Relaxed crystal structures

Sc2B (P42/mnm), relaxed in r2SCAN:
{"group": "P4_2/mnm", "cell": {"a": 5.663, "c": 3.659}, "sites": [["Sc", "4f", 0.3018, 0.3018, 0], ["B", "2a", 0, 0, 0]]}

Sc2B (P63/mmc), relaxed in r2SCAN:
{"group": "P6_3/mmc", "cell": {"a": 3.2, "c": 23.38}, "sites": [["Sc", "4f", "1/3", "2/3", 0.1763], ["Sc", "4f", "2/3", "1/3", 0.0564], ["B", "2b", 0, 0, 0.25], ["B", "2d", "2/3", "1/3", 0.25]]}

Sc2B (Cmcm), relaxed in r2SCAN:
{"group": "Cmcm", "cell": {"a": 3.469, "b": 18.939, "c": 3.203}, "sites": [["Sc", "4c", 0, 0.0715, 0.25], ["Sc", "4c", 0, 0.3098, 0.25], ["B", "4c", 0, 0.4785, 0.25]]}

Sc2B (R-3m), relaxed in r2SCAN:
{"group": "R-3m", "cell": {"a": 3.619, "c": 16.07}, "sites": [["Sc", "6c", 0, 0, 0.2594], ["B", "3a", 0, 0, 0]]}

Sc2B (P-3m1), relaxed in r2SCAN:
{"group": "P-3m1", "cell": {"a": 3.207, "c": 11.766}, "sites": [["Sc", "2c", 0, 0, 0.1457], ["Sc", "2d", "1/3", "2/3", 0.3878], ["B", "2d", "1/3", "2/3", 0.0018]]}

Sc2B (P-6m2), relaxed in r2SCAN:
{"group": "P-6m2", "cell": {"a": 3.201, "c": 69.598}, "sites": [["Sc", "1a", 0, 0, 0], ["Sc", "2g", 0, 0, 0.0504], ["Sc", "2g", 0, 0, 0.1007], ["Sc", "2g", 0, 0, 0.1506], ["Sc", "2h", "1/3", "2/3", 0.1909], ["Sc", "2g", 0, 0, 0.2292], ["Sc", "2h", "1/3", "2/3", 0.268], ["Sc", "2g", 0, 0, 0.3065], ["Sc", "2h", "1/3", "2/3", 0.3452], ["Sc", "2g", 0, 0, 0.3839], ["Sc", "2h", "1/3", "2/3", 0.4226], ["Sc", "2g", 0, 0, 0.4613], ["Sc", "1d", "1/3", "2/3", 0.5], ["B", "2h", "1/3", "2/3", 0.0252], ["B", "2i", "2/3", "1/3", 0.0252], ["B", "2h", "1/3", "2/3", 0.0755], ["B", "2i", "2/3", "1/3", 0.0755], ["B", "2h", "1/3", "2/3", 0.1263], ["B", "2i", "2/3", "1/3", 0.126]]}

Sc2B (P-3m1), relaxed in r2SCAN:
{"group": "P-3m1", "cell": {"a": 3.202, "c": 23.378}, "sites": [["Sc", "2d", "1/3", "2/3", 0.0618], ["Sc", "2d", "1/3", "2/3", 0.2091], ["Sc", "2d", "2/3", "1/3", 0.3282], ["Sc", "2d", "1/3", "2/3", 0.442], ["B", "2c", 0, 0, 0.135], ["B", "2d", "2/3", "1/3", 0.1351]]}

Sc2B (Pmmm), relaxed in r2SCAN:
{"group": "Pmmm", "cell": {"a": 3.476, "b": 3.218, "c": 18.74}, "sites": [["Sc", "1a", 0, 0, 0], ["Sc", "2r", 0, 0.5, 0.1444], ["Sc", "2s", 0.5, 0, 0.2627], ["Sc", "2r", 0, 0.5, 0.3817], ["Sc", "1d", 0.5, 0, 0.5], ["B", "2t", 0.5, 0.5, 0.0485], ["B", "2s", 0.5, 0, 0.0954]]}

Sc2B (P-6m2), relaxed in r2SCAN:
{"group": "P-6m2", "cell": {"a": 3.199, "c": 23.395}, "sites": [["Sc", "1c", "1/3", "2/3", 0], ["Sc", "2g", 0, 0, 0.1187], ["Sc", "2g", 0, 0, 0.2661], ["Sc", "2h", "1/3", "2/3", 0.3855], ["Sc", "1b", 0, 0, 0.5], ["B", "2h", "1/3", "2/3", 0.1924], ["B", "2i", "2/3", "1/3", 0.1925]]}
